Relaxed structures from a DFT study of Y in place of Hf paired with a vacancy of O at the 180° domain wall on (010) in polar orthorhombic (Pca21) HfO2

They can include metastable forms and reference structures, such as a clean host or a free molecule. Learned potentials proposed many of the starting structures, and made any amorphous part.

The defect with the wall at one place (Hf55O111Y, charge +1), relaxed in r2SCAN+rVV10:
167
Lattice="5.0433 5.2312 0 -5.0433 5.2312 0 0.0001 0.0002 35.0619" pbc="T T T"
O -1.222 1.367 0.231
O -3.744 6.478 0.232
O 1.299 6.478 0.232
O -1.222 6.598 0.231
Hf 0.079 2.797 1.145
Hf -2.443 5.05 1.147
Hf 2.6 5.051 1.147
Hf 0.079 8.029 1.145
O -3.089 3.283 2.105
O 1.954 3.283 2.105
O -0.566 4.569 2.105
O -0.566 9.8 2.105
O -0.551 1.954 2.882
O -3.071 5.9 2.883
O 1.972 5.9 2.883
O -0.551 7.185 2.882
Hf 0.107 0.181 3.823
Hf 0.107 5.413 3.823
Hf -2.414 7.675 3.824
Hf 2.629 7.675 3.824
O -1.16 3.861 4.783
O -3.681 3.999 4.783
O 1.362 3.999 4.783
O -1.16 9.092 4.783
O -1.151 1.242 5.209
O -1.152 6.473 5.209
O -3.674 6.619 5.208
O 1.37 6.618 5.209
Hf 0.107 2.798 6.135
Hf -2.416 5.066 6.138
Hf 2.628 5.066 6.138
Hf 0.106 8.028 6.138
O -3.093 3.31 7.129
O 1.948 3.311 7.13
O -0.572 4.555 7.131
O -0.57 9.787 7.129
O -0.558 1.946 7.866
O -3.078 5.921 7.867
O 1.968 5.918 7.87
O -0.555 7.179 7.869
Hf 0.122 0.191 8.813
Hf 0.124 5.414 8.816
Hf -2.4 7.687 8.816
Hf 2.648 7.684 8.813
O -1.143 3.856 9.794
O -3.664 4.011 9.79
O 1.375 4.01 9.799
O -1.146 9.101 9.789
O -1.126 1.249 10.219
O -1.128 6.48 10.209
O -3.651 6.632 10.208
O 1.395 6.632 10.212
Hf 0.125 2.8 11.146
Hf -2.394 5.074 11.128
Hf 2.649 5.079 11.138
Hf 0.131 8.048 11.116
O -3.08 3.32 12.149
O 1.971 3.318 12.133
O -0.54 4.567 12.122
O -0.538 9.802 12.13
O -0.537 1.958 12.918
O -3.06 5.912 12.859
O 2.001 5.933 12.883
O -0.534 7.19 12.858
Hf 0.137 0.187 13.83
Hf 0.131 5.464 13.792
Hf -2.353 7.679 13.786
Hf 2.65 7.705 13.831
O -1.129 3.925 14.752
O -3.654 4.024 14.847
O 1.386 4.026 14.765
O -1.149 9.12 14.754
O -1.109 6.473 15.238
O -3.614 6.649 15.165
O 1.405 6.652 15.212
O -1.095 1.331 15.346
Hf 0.221 2.901 15.969
Hf -2.403 5.069 16.184
Hf 2.647 5.093 16.186
Hf 0.105 8.04 16.174
O -0.651 9.773 17.076
O 1.873 3.366 17.184
O -0.632 4.344 17.223
O -3.173 3.373 17.269
O -3.131 6.043 17.789
O 2.027 5.985 17.906
O -0.549 7.122 17.888
Y -4.907 5.256 18.917
Hf 0.096 5.359 18.893
Hf -2.416 7.658 18.897
Hf 2.453 7.717 19.031
O -1.149 3.797 19.792
O 1.368 4.003 19.84
O -1.194 8.954 19.95
O -3.661 3.928 19.991
O -1.215 1.301 20.14
O -1.171 6.379 20.224
O -3.649 6.635 20.285
O 1.295 6.569 20.3
Hf 0.101 2.765 21.232
Hf 2.627 5.035 21.252
Hf -2.411 5.054 21.302
Hf 0.065 7.971 21.314
O -3.107 3.264 22.236
O 1.935 3.292 22.207
O -0.575 4.54 22.18
O -0.57 9.799 22.183
O -0.611 1.914 22.928
O -3.13 5.893 22.97
O 1.909 5.886 22.95
O -0.642 7.136 22.974
Hf 0.049 0.163 23.949
Hf 0.054 5.38 23.951
Hf 2.576 7.644 23.951
Hf -2.487 7.658 23.957
O -1.251 3.966 24.842
O 3.788 3.969 24.839
O 1.266 3.847 24.858
O 1.268 9.075 24.854
O 1.294 1.351 25.305
O -1.225 6.464 25.307
O 3.826 6.464 25.301
O 1.295 6.573 25.298
Hf -2.52 5.035 26.247
Hf 0.002 8.011 26.245
Hf 0.001 2.783 26.254
Hf 2.527 5.036 26.25
O -1.873 3.263 27.177
O 0.65 4.557 27.182
O -1.873 8.495 27.177
O 0.646 9.789 27.18
O 0.653 1.936 27.961
O -1.872 5.886 27.96
O 3.175 5.889 27.958
O 0.654 7.166 27.956
Hf 0.001 0.165 28.927
Hf -0.001 5.398 28.927
Hf -2.522 7.66 28.927
Hf 2.521 7.66 28.928
O 1.262 3.849 29.853
O -1.26 3.98 29.852
O 3.783 3.98 29.852
O 1.262 9.079 29.854
O -1.253 1.364 30.288
O -3.775 6.466 30.289
O 1.268 6.466 30.287
O -1.253 6.596 30.288
Hf 0.002 2.786 31.236
Hf -2.519 5.047 31.238
Hf 2.524 5.047 31.238
Hf 0.002 8.017 31.237
O -1.864 3.275 32.181
O -4.387 4.561 32.181
O 0.656 4.561 32.181
O -1.864 8.506 32.181
O 0.67 1.948 32.962
O -1.852 5.89 32.962
O 3.191 5.89 32.962
O 0.671 7.179 32.962
Hf 0.027 0.179 33.915
Hf 0.027 5.41 33.915
Hf -2.495 7.663 33.916
Hf 2.548 7.662 33.916
O -1.195 3.862 34.834
O -3.716 3.982 34.833
O 1.328 3.982 34.833
O -1.195 9.093 34.834
